Relaxed point defects in Ga4In2O9 (C2/m)

Each is one defect in a periodic cell, named by the atoms that it adds and removes. Nearby atoms may have rearranged, and its site needn't be the most stable one. Unless it was free, the lattice is the bulk crystal's, which may come from another functional.

One interstitial Ga atom (Ga25In12O54, charge +2, atomic moments summing to 0.7 μB), loosely relaxed in r2SCAN:
91
Lattice="0 9.5133 0 -7.6785 4.7567 5.7836 11.421 0 5.8135" pbc="T T T"
Ga -1.496 9.515 1.166
O -0.474 1.541 1.396
O -0.472 7.976 1.396
O -0.562 4.757 1.62
In 1.623 1.622 1.783
Ga 1.625 4.756 1.833
In 1.624 7.892 1.785
O -2.639 3.171 2.416
O 3.548 4.757 2.442
O -2.638 6.349 2.414
O -2.819 9.513 2.447
O 3.677 1.476 2.55
O 3.678 8.037 2.554
Ga -1.931 4.761 3.093
O 1.446 3.265 3.218
O 1.445 6.248 3.218
O 1.542 9.513 3.257
In 3.556 3.145 3.984
In 3.554 6.367 3.987
In -2.831 7.906 3.977
Ga 3.485 9.514 4.011
In -2.831 11.121 3.977
O -0.719 7.898 4.332
O 5.425 9.514 4.31
O -0.718 11.134 4.333
O 5.642 3.178 4.392
O 5.641 6.339 4.392
O -0.743 4.759 4.454
Ga 6.457 1.521 4.615
Ga 0.265 3.174 4.649
Ga 6.605 4.759 4.631
Ga 0.262 6.345 4.648
Ga 6.457 7.994 4.614
Ga 0.192 9.515 4.551
Ga -4.062 4.754 4.991
O 9.441 3.312 5.141
O 9.44 6.203 5.143
O 3.05 4.754 5.21
O 3.13 8.043 5.208
O -3.258 9.513 5.229
O 9.585 9.514 5.205
O 3.128 10.983 5.208
O -3.252 6.331 5.378
O -3.262 12.687 5.386
O -5.625 4.757 6.103
O -5.859 8.075 6.342
O 0.693 9.515 6.286
O -5.867 10.952 6.344
O 7.022 1.457 6.367
O 0.704 3.281 6.405
O 7.06 4.758 6.4
O 0.701 6.237 6.404
O 7.021 8.057 6.367
Ga 10.083 3.104 6.797
Ga 10.088 6.411 6.797
Ga 3.552 4.756 6.944
Ga 3.673 7.995 6.966
Ga -2.779 9.513 6.97
Ga 3.673 11.031 6.966
Ga -2.591 6.322 7.128
Ga -2.591 12.703 7.132
O 4.488 3.17 7.237
O 4.488 6.343 7.236
O -1.622 4.756 7.271
O -1.81 7.962 7.282
O 4.715 9.513 7.286
O -1.81 11.062 7.283
In 6.58 3.128 7.589
Ga 0.298 4.759 7.596
In 6.58 6.386 7.589
In 0.284 7.93 7.581
Ga 6.657 9.514 7.589
In 0.284 11.1 7.58
O 2.227 4.758 8.239
O 2.359 8.052 8.292
O 2.359 10.977 8.293
O 0.049 6.243 9.019
O 0.05 12.783 9.019
O 6.486 7.996 9.057
O 0.23 9.515 9.106
O 6.486 11.03 9.058
O 6.368 4.756 9.198
In 2.095 6.394 9.691
Ga 2.181 9.515 9.684
In 2.094 12.634 9.692
O 4.175 6.445 10.128
O 4.089 9.513 10.114
O 4.175 12.582 10.128
Ga 4.778 4.756 10.286
Ga 5.146 8.013 10.36
Ga 5.146 11.013 10.36

One interstitial In atom (Ga24In13O54, charge +3), loosely relaxed in r2SCAN:
91
Lattice="0 9.5133 0 -7.6785 4.7567 5.7836 11.421 0 5.8135" pbc="T T T"
Ga -1.354 6.279 1.176
Ga -1.427 9.488 1.192
O -0.486 7.903 1.308
O -0.294 1.401 1.39
O -0.123 4.943 1.395
In 1.811 1.54 1.737
Ga 1.783 4.858 1.74
In 1.573 7.901 1.853
In -0.679 3.199 2.241
O -2.804 9.557 2.446
O -2.753 3.215 2.471
O 3.601 4.744 2.475
O -2.674 6.187 2.523
O 3.779 1.494 2.564
O 3.71 8.035 2.583
O 1.353 3.233 3.228
O 1.477 6.258 3.239
O 1.594 9.509 3.322
In 3.504 3.137 3.998
Ga -2.891 4.789 4.039
In 3.54 6.395 4.001
In -2.799 7.892 3.959
Ga 3.51 9.487 4.005
In -2.896 11.105 4.051
O -0.848 4.651 4.184
O -0.68 7.929 4.244
O -0.706 11.213 4.233
O 5.589 3.18 4.326
O 5.647 6.352 4.423
O 5.45 9.536 4.379
Ga 6.436 1.553 4.554
Ga 6.512 4.752 4.58
Ga 0.141 6.27 4.551
Ga 6.481 8.012 4.642
Ga 0.217 9.554 4.558
Ga 0.272 3.23 4.816
O 2.942 4.774 5.175
O -3.121 6.235 5.235
O 9.481 6.2 5.242
O -3.215 9.47 5.247
O 3.038 10.951 5.171
O -3.165 12.823 5.194
O 9.566 3.284 5.264
O 3.191 8.05 5.273
O 9.461 9.533 5.265
O -5.522 4.659 6.307
O 0.579 6.18 6.34
O 0.614 9.573 6.327
O -5.548 11.062 6.315
O 7.034 1.699 6.387
Ga 8.258 3.139 6.447
O 7 4.535 6.401
O -5.676 8.063 6.366
O 6.989 8.072 6.412
O 0.751 3.277 6.52
Ga 3.407 4.815 6.913
Ga 3.502 10.962 6.935
O 4.265 3.155 7.023
Ga -2.582 6.289 7.006
Ga 3.763 7.983 7.02
Ga -2.722 9.49 6.989
Ga -2.714 12.75 6.993
O 4.544 6.284 7.217
O -1.772 7.927 7.242
O -1.855 11.116 7.222
O -1.632 4.723 7.282
O 4.734 9.576 7.268
In 6.655 6.366 7.613
In 0.338 7.898 7.552
Ga 0.266 4.772 7.682
Ga 6.666 9.506 7.665
In 0.21 11.108 7.701
In 6.009 3.147 8.015
O 2.21 4.785 8.296
O 2.414 8.03 8.343
O 2.333 10.979 8.377
O 0.113 6.28 9.061
O 6.496 8.019 9.067
O 6.448 10.937 9.096
O 0.098 12.789 9.094
O 6.6 4.801 9.176
O 0.236 9.466 9.166
In 2.25 6.369 9.776
Ga 2.199 9.525 9.771
In 2.193 12.656 9.813
O 4.421 12.684 9.928
O 4.345 6.366 10.143
O 4.128 9.502 10.114
Ga 5.183 7.999 10.425
Ga 5.235 4.797 10.471
Ga 5.128 11.005 10.476

One interstitial In atom (Ga24In13O54, charge +1), loosely relaxed in r2SCAN:
91
Lattice="0 9.5133 0 -7.6785 4.7567 5.7836 11.421 0 5.8135" pbc="T T T"
Ga -1.287 3.096 1
Ga -1.286 6.416 1.002
Ga -1.482 9.513 1.196
O -0.418 1.517 1.387
O -0.418 7.996 1.386
O -0.537 4.754 1.62
In 1.683 1.608 1.732
In 1.682 7.906 1.733
Ga 1.58 4.758 1.844
O -2.67 2.957 2.267
O -2.669 6.555 2.269
O 3.554 4.757 2.425
O -2.82 9.513 2.459
O 3.697 1.461 2.583
O 3.698 8.052 2.584
O 1.503 3.226 3.197
O 1.503 6.29 3.197
In -2.101 4.756 3.304
O 1.542 9.514 3.25
In 3.572 3.145 3.976
In 3.571 6.366 3.977
In -2.844 7.879 3.983
Ga 3.464 9.512 4.016
In -2.844 11.148 3.984
O 5.407 9.513 4.272
O 5.647 3.18 4.38
O 5.647 6.335 4.381
O -0.705 7.877 4.361
O -0.704 11.157 4.362
O -0.448 4.76 4.502
Ga 0.186 9.516 4.541
Ga 6.438 1.51 4.601
Ga 6.609 4.758 4.636
Ga 6.438 8.003 4.601
Ga 0.379 3.144 4.672
Ga 0.378 6.377 4.671
Ga -3.99 4.753 4.906
O 9.477 3.313 5.151
O 3.053 4.755 5.207
O 9.473 6.202 5.153
O 3.112 8.038 5.212
O -3.203 9.513 5.215
O 9.56 9.515 5.235
O 3.112 10.987 5.212
O -3.527 6.5 5.514
O -3.529 12.521 5.518
O -5.605 4.756 6.078
O -5.923 8.096 6.341
O 0.686 9.516 6.285
O -5.93 10.933 6.342
O 6.955 1.439 6.352
O 0.787 3.253 6.446
O 7.058 4.757 6.392
O 0.786 6.265 6.444
O 6.956 8.075 6.352
Ga 3.549 4.757 6.952
Ga 3.657 7.994 6.971
Ga -2.768 9.513 6.961
Ga 3.656 11.034 6.972
Ga -2.617 6.331 7.113
Ga -2.617 12.694 7.114
O 4.482 3.165 7.212
O -1.626 4.756 7.185
O 4.482 6.348 7.211
O -1.801 7.959 7.303
O 4.689 9.514 7.274
O -1.8 11.065 7.305
In 6.584 3.121 7.58
Ga 0.308 4.759 7.574
In 6.584 6.394 7.581
In 0.286 7.937 7.593
Ga 6.644 9.514 7.599
In 0.286 11.093 7.594
O 2.24 4.758 8.265
O 2.354 8.051 8.307
O 2.353 10.978 8.308
O 0.04 6.231 9.017
O 0.041 12.797 9.018
O 6.248 4.757 9.13
O 6.46 8.015 9.05
O 0.237 9.514 9.118
O 6.461 11.014 9.051
In 2.085 6.389 9.714
Ga 2.194 9.515 9.702
In 2.084 12.64 9.716
O 4.161 6.446 10.135
O 4.097 9.514 10.079
O 4.159 12.583 10.134
Ga 4.779 4.757 10.294
Ga 5.137 8.01 10.356
Ga 5.136 11.019 10.356

One interstitial In atom (Ga24In13O54, charge +2, atomic moments summing to 0.7 μB), loosely relaxed in r2SCAN:
91
Lattice="0 9.5133 0 -7.6785 4.7567 5.7836 11.421 0 5.8135" pbc="T T T"
Ga -1.361 3.156 1.035
Ga -1.361 6.358 1.035
Ga -1.478 9.513 1.173
O -0.504 1.568 1.417
O -0.503 7.946 1.416
O -0.513 4.757 1.649
In 1.575 1.639 1.812
Ga 1.614 4.757 1.811
In 1.575 7.874 1.815
O -2.717 3.104 2.376
O 3.565 4.757 2.421
O -2.716 6.414 2.376
O -2.828 9.514 2.421
O 3.681 1.461 2.483
O 3.682 8.05 2.486
O 1.489 3.261 3.213
O 1.49 6.252 3.213
O 1.536 9.513 3.262
In -2.103 4.76 3.459
In 3.583 3.143 3.947
In 3.583 6.367 3.948
In -2.818 7.927 3.937
In -2.817 11.1 3.938
Ga 3.475 9.512 3.981
O 5.406 9.514 4.28
O 5.653 3.178 4.354
O 5.653 6.338 4.355
O -0.69 7.874 4.352
O -0.691 11.157 4.354
Ga 6.439 1.514 4.603
O -0.492 4.759 4.614
Ga 6.604 4.758 4.648
Ga 6.44 8.001 4.603
Ga 0.191 9.515 4.57
Ga 0.395 3.138 4.705
Ga 0.395 6.379 4.704
Ga -4.273 4.755 5.107
O 9.431 3.324 5.171
O 3.05 4.754 5.177
O 9.427 6.19 5.172
O 3.119 8.036 5.174
O -3.242 9.513 5.204
O 9.696 9.513 5.199
O 3.117 10.987 5.173
O -3.147 6.196 5.259
O -3.151 12.825 5.265
O -5.793 4.756 6.128
O -5.804 8.058 6.332
O 0.696 9.514 6.305
O -5.808 10.97 6.333
O 6.989 1.448 6.352
O 7.013 4.759 6.418
O 6.988 8.07 6.352
O 0.829 3.249 6.466
O 0.828 6.271 6.465
Ga 3.521 4.757 6.922
Ga 3.632 7.994 6.949
Ga -2.774 9.512 6.947
Ga 3.632 11.033 6.948
Ga -2.569 6.3 7.08
Ga -2.568 12.724 7.083
O 4.462 3.166 7.202
O 4.463 6.347 7.202
O -1.81 7.948 7.224
O -1.81 11.076 7.226
O -1.572 4.756 7.264
O 4.677 9.514 7.265
In 6.544 3.114 7.586
Ga 0.345 4.76 7.598
In 6.545 6.404 7.585
In 0.273 7.937 7.609
Ga 6.619 9.516 7.578
In 0.274 11.093 7.608
O 2.26 4.758 8.28
O 2.353 8.068 8.309
O 2.352 10.96 8.308
O 0.05 6.237 9.03
O 0.051 12.79 9.03
O 6.473 8.015 9.053
O 0.219 9.515 9.119
O 6.473 11.013 9.053
O 6.311 4.757 9.236
In 2.077 6.422 9.709
Ga 2.182 9.515 9.707
In 2.077 12.606 9.709
O 4.162 6.477 10.101
O 4.083 9.513 10.137
O 4.162 12.548 10.1
Ga 4.639 4.756 10.247
Ga 5.145 8.022 10.363
Ga 5.144 11.002 10.363

O in place of one Ga atom (Ga23In12O55, charge +1, atomic moments summing to 1.7 μB), loosely relaxed in r2SCAN:
90
Lattice="0 9.5133 0 -7.6785 4.7567 5.7836 11.421 0 5.8135" pbc="T T T"
Ga -1.393 6.268 1.212
Ga -1.536 9.474 1.203
Ga -1.396 3.242 1.276
O -0.568 7.912 1.474
O -0.609 1.552 1.59
O -0.376 4.76 1.566
In 1.568 1.632 1.826
Ga 1.6 4.722 1.797
In 1.574 7.883 1.787
O 3.584 4.804 2.441
O -2.909 9.464 2.427
O 3.684 1.473 2.541
O 3.691 8.019 2.526
O -2.746 3.297 2.577
O -2.707 6.188 2.567
O 1.505 3.295 3.106
O 1.447 6.244 3.249
O 1.581 9.468 3.32
In 3.436 3.154 3.983
Ga -3.042 4.724 3.966
In 3.544 6.38 3.964
In -2.837 7.869 3.967
Ga 3.49 9.518 3.982
O -0.829 10.836 3.957
In -2.938 11.113 3.963
O 5.649 6.355 4.294
O 5.431 9.517 4.3
O 5.57 3.187 4.357
O -0.712 7.812 4.371
Ga 0.215 9.411 4.541
Ga 6.397 1.552 4.627
O -0.779 4.695 4.628
Ga 6.528 4.752 4.618
Ga 6.452 8 4.582
Ga 0.294 6.294 4.675
O -0.059 3.516 4.931
O 3.078 4.788 5.242
O -3.153 6.171 5.206
O 3.147 8.049 5.225
O -3.244 9.488 5.213
O 3.157 10.974 5.226
O -3.229 12.802 5.214
O 9.526 3.295 5.308
O 9.501 6.228 5.251
O 9.46 9.512 5.26
O 0.527 3.478 6.211
O -5.741 4.772 6.335
O -5.761 8.038 6.293
O 6.962 8.042 6.344
O 0.586 9.58 6.301
O -5.777 10.954 6.348
O 6.942 1.469 6.379
O 6.996 4.758 6.363
O 0.686 6.271 6.454
Ga 3.536 4.778 6.989
Ga -2.7 6.297 6.995
Ga 3.64 7.996 7
Ga -2.774 9.522 6.958
Ga 3.652 11.041 6.99
Ga -2.693 12.771 6.978
O -1.814 11.133 7.124
O -1.843 7.931 7.228
O 4.458 3.182 7.263
O -1.656 4.779 7.296
O 4.477 6.356 7.258
O 4.672 9.516 7.295
In 6.564 3.14 7.603
In 6.591 6.38 7.598
In 0.247 7.961 7.616
Ga 6.609 9.499 7.597
In 0.228 11.136 7.623
Ga 0.224 4.895 7.731
O 2.173 4.753 8.255
O 2.3 11.035 8.302
O 2.332 8.052 8.36
O 6.443 7.998 9.04
O 0.074 12.811 8.97
O 6.518 4.761 9.138
O 0.068 6.298 9.098
O 0.219 9.526 9.146
O 6.419 11.003 9.05
In 2.165 6.398 9.812
Ga 2.156 9.511 9.826
In 2.19 12.654 9.779
O 4.087 9.516 10.092
O 4.254 6.348 10.151
O 4.279 12.67 10.158
Ga 5.172 4.761 10.412
Ga 5.119 7.985 10.363
Ga 5.118 11.027 10.401

O in place of one Ga atom (Ga23In12O55, charge -1), loosely relaxed in r2SCAN:
90
Lattice="0 9.5133 0 -7.6785 4.7567 5.7836 11.421 0 5.8135" pbc="T T T"
O -0.577 1.62 1.167
Ga -1.396 3.273 1.222
Ga -1.379 6.301 1.203
Ga -1.501 9.528 1.212
O -0.372 4.783 1.532
O -0.552 7.941 1.475
Ga 1.614 4.689 1.783
In 1.585 7.876 1.818
In 1.448 1.614 1.886
O -2.905 9.458 2.398
O 3.592 4.816 2.456
O 3.699 8.004 2.538
O 3.653 1.46 2.563
O -2.711 3.297 2.559
O -2.691 6.205 2.558
O 1.507 3.297 3.062
O 1.431 6.232 3.271
O 1.59 9.434 3.364
O -0.802 10.762 3.84
In 3.397 3.147 3.966
Ga -2.955 4.711 4.006
In 3.524 6.371 3.984
In -2.826 7.888 3.97
Ga 3.481 9.513 3.984
In -2.786 11.108 3.995
O 5.557 3.178 4.346
O 5.639 6.349 4.3
O 5.426 9.505 4.325
O -0.73 7.81 4.399
Ga 6.389 1.547 4.614
Ga 6.518 4.742 4.61
Ga 6.458 7.987 4.588
Ga 0.151 9.46 4.558
O -0.955 4.782 4.659
Ga 0.222 6.254 4.663
O 0.11 3.74 4.931
O -3.221 6.195 5.21
O 9.51 6.238 5.243
O 3.17 8.046 5.241
O -3.303 9.481 5.221
O 3.169 10.976 5.245
O -3.258 12.783 5.235
O 9.458 3.349 5.259
O 3.109 4.765 5.264
O 9.41 9.48 5.261
O -5.743 8.008 6.272
O 0.627 9.54 6.32
O 6.93 1.471 6.374
O 0.327 3.444 6.358
O 6.977 4.745 6.363
O -5.764 4.777 6.368
O 0.695 6.252 6.44
O 6.946 8.027 6.353
O -5.777 10.953 6.362
Ga 3.556 4.771 7.012
Ga -2.759 6.303 6.997
Ga 3.652 7.989 7.015
Ga -2.793 9.514 6.953
Ga 3.673 11.042 7.002
Ga -2.673 12.772 6.985
O -1.845 11.111 7.145
O 4.504 6.352 7.228
O -1.862 7.922 7.231
O 4.484 3.176 7.299
O 4.684 9.513 7.317
O -1.709 4.812 7.355
In 6.604 3.13 7.641
In 6.612 6.366 7.622
In 0.244 7.939 7.609
Ga 6.633 9.497 7.606
In 0.213 11.133 7.575
Ga 0.222 4.867 7.701
O 2.196 4.764 8.275
O 2.307 11.031 8.303
O 2.34 8.038 8.363
O 6.453 8.002 9.033
O 0.082 12.791 8.996
O 0.072 6.29 9.095
O 0.203 9.534 9.13
O 6.474 10.998 9.067
O 6.562 4.751 9.16
Ga 2.155 9.526 9.794
In 2.202 12.66 9.774
In 2.169 6.392 9.868
O 4.286 6.333 10.049
O 4.099 9.517 10.089
O 4.305 12.665 10.169
Ga 5.208 4.763 10.436
Ga 5.132 7.972 10.363
Ga 5.164 11.019 10.402

O in place of one Ga atom (Ga23In12O55, charge -3), loosely relaxed in r2SCAN:
90
Lattice="0 9.5133 0 -7.6785 4.7567 5.7836 11.421 0 5.8135" pbc="T T T"
Ga -1.447 3.232 1.231
Ga -1.447 6.28 1.227
Ga -1.504 9.513 1.234
O -0.593 1.597 1.407
O -0.595 7.913 1.415
O -0.422 4.757 1.528
Ga 1.531 4.757 1.816
In 1.499 7.937 1.943
In 1.493 1.575 1.952
O 3.682 1.575 2.442
O 3.539 4.763 2.373
O 3.688 7.936 2.437
O -2.932 9.509 2.402
O -2.813 3.293 2.495
O -2.814 6.221 2.493
O 1.404 3.317 3.278
O 1.403 6.208 3.286
O 1.687 9.505 3.355
In 3.54 3.195 3.887
Ga -2.929 4.754 3.95
In 3.529 6.34 3.896
In -2.841 7.901 3.961
Ga 3.469 9.534 3.979
In -2.836 11.12 3.961
O 5.464 9.552 4.094
O 5.676 3.218 4.233
O 5.672 6.293 4.208
O -0.838 11.205 4.245
O -0.99 4.757 4.316
O -0.847 7.826 4.277
Ga 6.376 1.546 4.588
Ga 0.026 3.201 4.594
Ga 6.592 4.761 4.624
Ga 0.019 6.313 4.598
Ga 6.293 7.99 4.591
O 3.721 7.977 5.112
O 3.576 11.088 5.116
O 3.137 4.766 5.212
O -3.352 6.199 5.177
O -3.435 9.511 5.194
O -3.35 12.821 5.174
O 9.455 3.302 5.279
O 9.455 6.207 5.275
O 9.425 9.514 5.292
O 6.863 8.045 6.345
O 2.184 9.471 6.285
O 6.888 1.475 6.355
O 0.641 3.289 6.365
O -5.815 4.758 6.374
O 6.898 4.761 6.394
O 0.646 6.214 6.367
O -5.855 8.02 6.399
O 0.716 9.505 6.438
O -5.859 11.005 6.397
Ga -2.729 6.28 6.902
Ga -2.795 9.508 6.878
Ga -2.725 12.736 6.896
Ga 3.519 4.752 6.986
Ga 3.514 8.057 6.961
Ga 3.502 10.969 6.957
O -1.851 7.929 7.14
O -1.845 11.085 7.121
O -1.675 4.753 7.164
O 4.395 3.138 7.279
O 4.39 6.369 7.285
O 4.645 9.521 7.357
In 6.495 3.127 7.637
Ga 0.249 4.747 7.608
In 6.493 6.391 7.636
In 0.214 7.856 7.638
Ga 6.557 9.516 7.604
In 0.208 11.162 7.642
O 2.179 4.749 8.279
O 2.319 7.974 8.445
O 2.306 11.049 8.432
O 6.492 4.758 9.133
O 0.067 6.232 9.056
O 6.42 8.025 9.072
O 0.241 9.51 9.145
O 6.421 11.005 9.075
O 0.034 12.799 9.058
In 2.163 6.364 9.827
Ga 2.152 9.51 9.802
In 2.138 12.658 9.825
O 4.271 6.349 10.161
O 4.088 9.513 10.152
O 4.259 12.679 10.159
Ga 5.195 4.754 10.447
Ga 5.125 7.981 10.429
Ga 5.12 11.049 10.427

O in place of one Ga atom (Ga23In12O55, charge -5), loosely relaxed in r2SCAN:
90
Lattice="0 9.5133 0 -7.6785 4.7567 5.7836 11.421 0 5.8135" pbc="T T T"
O -0.618 1.801 0.963
Ga -1.486 3.403 1.172
Ga -1.424 6.401 1.214
O -0.403 4.864 1.434
Ga -1.411 9.638 1.412
O -0.501 7.973 1.513
Ga 1.561 4.704 1.848
In 1.667 7.872 1.796
In 1.334 1.641 1.928
O 3.518 4.699 2.404
O 3.788 8.033 2.423
O -2.951 9.548 2.449
O -2.746 3.268 2.53
O -2.819 6.352 2.46
O 3.684 1.465 2.552
O 1.388 3.286 3.158
O 1.456 6.224 3.254
O -0.667 10.386 3.255
O 1.697 9.396 3.366
In 3.701 6.381 3.816
Ga 3.555 9.49 3.93
In 3.336 3.134 3.987
Ga -2.937 4.815 4.044
In -2.849 7.94 3.968
In -2.416 11.283 4.084
O -1.126 4.873 4.213
O 5.561 3.227 4.31
O 5.477 9.54 4.274
O -0.742 7.77 4.407
Ga 0.207 9.356 4.483
Ga 6.405 1.603 4.585
Ga 6.579 4.771 4.597
Ga 0.105 6.093 4.59
O 5.683 6.393 4.621
Ga 6.512 8.035 4.617
O 3.252 4.843 5.147
O 9.359 3.451 5.21
O -3.378 6.3 5.249
O 9.486 6.288 5.247
O 3.265 8.014 5.174
O -3.099 9.607 5.231
O 3.214 10.937 5.225
O -3.481 12.857 5.204
O 9.456 9.479 5.419
O -1.067 11.848 5.65
O 0.649 9.52 6.243
O -5.769 8.049 6.326
O 6.886 1.514 6.359
O 7.023 4.72 6.374
O -5.887 4.839 6.396
O 0.707 6.245 6.371
O 6.932 8.102 6.401
O -5.771 10.94 6.35
O 1.362 3.512 6.692
Ga -2.435 12.608 6.778
Ga 3.257 4.643 6.944
Ga -2.721 6.226 6.978
Ga 3.648 7.924 6.977
Ga -2.737 9.483 7.011
Ga 3.641 11.023 7.013
O -1.587 4.754 7.232
O 4.404 6.26 7.244
O -1.834 7.86 7.217
O 4.421 3.176 7.269
O 4.658 9.482 7.293
In 0.243 11.311 7.27
Ga 0.355 4.81 7.637
In 6.504 6.385 7.562
In 0.275 7.937 7.595
Ga 6.623 9.556 7.648
In 6.549 3.148 7.679
O -1.978 10.961 7.796
O 2.344 8.047 8.335
O 2.342 10.99 8.36
O 2.309 4.944 8.517
O 6.385 11.007 9.031
O 0.094 12.805 9.043
O 6.547 4.81 9.138
O 0.094 6.308 9.089
O 6.427 8.04 9.063
O 0.206 9.567 9.069
Ga 2.122 9.586 9.718
In 2.171 12.713 9.79
In 2.181 6.425 10.023
O 4.319 6.387 10.075
O 4.077 9.532 10.119
O 4.307 12.699 10.178
Ga 5.214 4.801 10.429
Ga 5.136 8.014 10.406
Ga 5.15 11.043 10.401

O in place of one Ga atom (Ga23In12O55, charge +2, atomic moments summing to 0.8 μB), loosely relaxed in r2SCAN:
90
Lattice="0 9.5133 0 -7.6785 4.7567 5.7836 11.421 0 5.8135" pbc="T T T"
Ga -1.403 6.272 1.216
Ga -1.534 9.479 1.207
Ga -1.406 3.249 1.282
O -0.57 7.915 1.481
O -0.605 1.563 1.607
O -0.378 4.765 1.585
In 1.572 1.616 1.816
Ga 1.59 4.747 1.791
In 1.564 7.892 1.781
O 3.573 4.786 2.442
O -2.913 9.465 2.428
O 3.686 1.475 2.534
O 3.687 8.018 2.523
O -2.761 3.304 2.574
O -2.72 6.19 2.562
O 1.492 3.299 3.136
O 1.445 6.243 3.249
O 1.576 9.481 3.315
Ga -3.108 4.729 3.937
In 3.479 3.147 3.985
In 3.544 6.376 3.963
In -2.829 7.867 3.961
Ga 3.48 9.512 3.98
O -0.848 10.846 3.974
In -2.956 11.114 3.955
O 5.645 6.353 4.292
O 5.427 9.524 4.274
O 5.583 3.189 4.364
O -0.7 7.82 4.378
Ga 0.213 9.432 4.543
Ga 6.4 1.551 4.646
O -0.666 4.633 4.594
Ga 6.534 4.757 4.636
Ga 6.437 8.002 4.583
Ga 0.327 6.333 4.696
O 0.047 3.497 4.858
O 3.041 4.779 5.239
O -3.107 6.159 5.197
O 3.129 8.042 5.22
O -3.254 9.48 5.214
O 3.147 10.972 5.216
O -3.205 12.813 5.202
O 9.523 3.298 5.316
O 9.497 6.227 5.253
O 9.46 9.517 5.262
O 0.628 3.475 6.083
O -5.729 4.771 6.329
O -5.765 8.043 6.321
O 6.949 8.05 6.341
O 0.594 9.581 6.306
O -5.772 10.963 6.346
O 6.944 1.466 6.39
O 6.996 4.763 6.377
O 0.683 6.266 6.473
Ga 3.523 4.777 6.989
Ga -2.686 6.283 6.989
Ga 3.629 7.997 7.001
Ga -2.773 9.511 6.953
Ga 3.638 11.04 6.988
Ga -2.701 12.758 6.97
O -1.813 11.126 7.121
O -1.843 7.922 7.233
O 4.444 3.182 7.252
O -1.622 4.752 7.256
O 4.461 6.354 7.254
O 4.664 9.516 7.292
In 6.543 3.14 7.602
In 6.575 6.39 7.597
In 0.245 7.969 7.631
Ga 6.604 9.501 7.602
In 0.222 11.106 7.652
Ga 0.229 4.909 7.777
O 2.158 4.746 8.255
O 2.291 11.043 8.305
O 2.327 8.052 8.368
O 0.06 12.81 8.953
O 6.483 4.765 9.133
O 0.065 6.305 9.114
O 6.442 7.998 9.051
O 6.41 11.007 9.051
O 0.221 9.524 9.164
In 2.167 6.404 9.825
Ga 2.161 9.508 9.839
In 2.187 12.654 9.791
O 4.088 9.513 10.1
O 4.25 6.356 10.169
O 4.27 12.669 10.159
Ga 5.149 4.76 10.417
Ga 5.12 7.986 10.372
Ga 5.11 11.031 10.399

O in place of one Ga atom (Ga23In12O55, charge -2, atomic moments summing to 0.9 μB), loosely relaxed in r2SCAN:
90
Lattice="0 9.5133 0 -7.6785 4.7567 5.7836 11.421 0 5.8135" pbc="T T T"
Ga -1.438 3.242 1.193
Ga -1.437 6.275 1.197
Ga -1.52 9.517 1.205
O -0.604 1.602 1.378
O -0.604 7.916 1.374
O -0.412 4.759 1.5
Ga 1.544 4.757 1.826
In 1.467 1.573 1.974
In 1.476 7.939 1.959
O 3.541 4.756 2.41
O -2.907 9.508 2.414
O 3.684 1.55 2.487
O -2.776 3.292 2.491
O -2.775 6.222 2.496
O 3.697 7.97 2.487
O 1.406 3.319 3.29
O 1.409 6.201 3.288
O 1.675 9.503 3.356
In 3.53 3.17 3.92
In 3.523 6.346 3.914
Ga 3.479 9.524 3.924
Ga -2.911 4.755 3.962
In -2.81 7.904 3.972
In -2.809 11.122 3.968
O 5.67 6.312 4.228
O 5.452 9.549 4.169
O 5.662 3.189 4.276
O -0.985 4.751 4.318
O -0.817 7.825 4.276
O -0.811 11.196 4.259
Ga 6.422 1.533 4.602
Ga 0.029 3.204 4.596
Ga 6.581 4.754 4.601
Ga 0.023 6.299 4.583
Ga 6.339 7.998 4.605
O 9.46 3.312 5.227
O 3.166 4.761 5.227
O -3.335 6.208 5.182
O 9.45 6.195 5.236
O 3.542 7.998 5.167
O -3.429 9.513 5.195
O 3.385 11.034 5.166
O -3.335 12.817 5.177
O 9.411 9.523 5.262
O 1.848 9.459 6.285
O 0.512 9.561 6.29
O 6.894 1.459 6.375
O 0.629 3.298 6.375
O -5.813 4.761 6.384
O 6.947 4.756 6.363
O 0.639 6.22 6.36
O -5.845 8.017 6.416
O 6.847 8.051 6.372
O -5.847 11.011 6.409
Ga -2.749 6.28 6.914
Ga -2.827 9.514 6.891
Ga -2.746 12.751 6.908
Ga 3.54 4.742 6.99
Ga 3.65 7.974 6.995
Ga 3.59 11.028 6.981
O -1.882 11.099 7.144
O -1.684 4.76 7.195
O -1.88 7.931 7.168
O 4.451 3.153 7.275
O 4.462 6.323 7.3
O 4.626 9.521 7.357
In 6.557 3.133 7.641
Ga 0.254 4.761 7.593
In 6.568 6.374 7.646
In 0.175 7.835 7.617
Ga 6.577 9.515 7.644
In 0.155 11.21 7.665
O 2.194 4.75 8.266
O 2.319 7.994 8.341
O 2.299 11.034 8.363
O 6.529 4.753 9.143
O 0.082 6.235 9.053
O 6.429 8.022 9.072
O 0.22 9.498 9.061
O 6.428 11.005 9.072
O 0.053 12.817 9.076
In 2.19 6.372 9.796
Ga 2.18 9.513 9.768
In 2.167 12.657 9.819
O 4.288 6.354 10.142
O 4.104 9.513 10.141
O 4.278 12.678 10.138
Ga 5.153 7.983 10.448
Ga 5.143 11.049 10.44
Ga 5.214 4.757 10.453
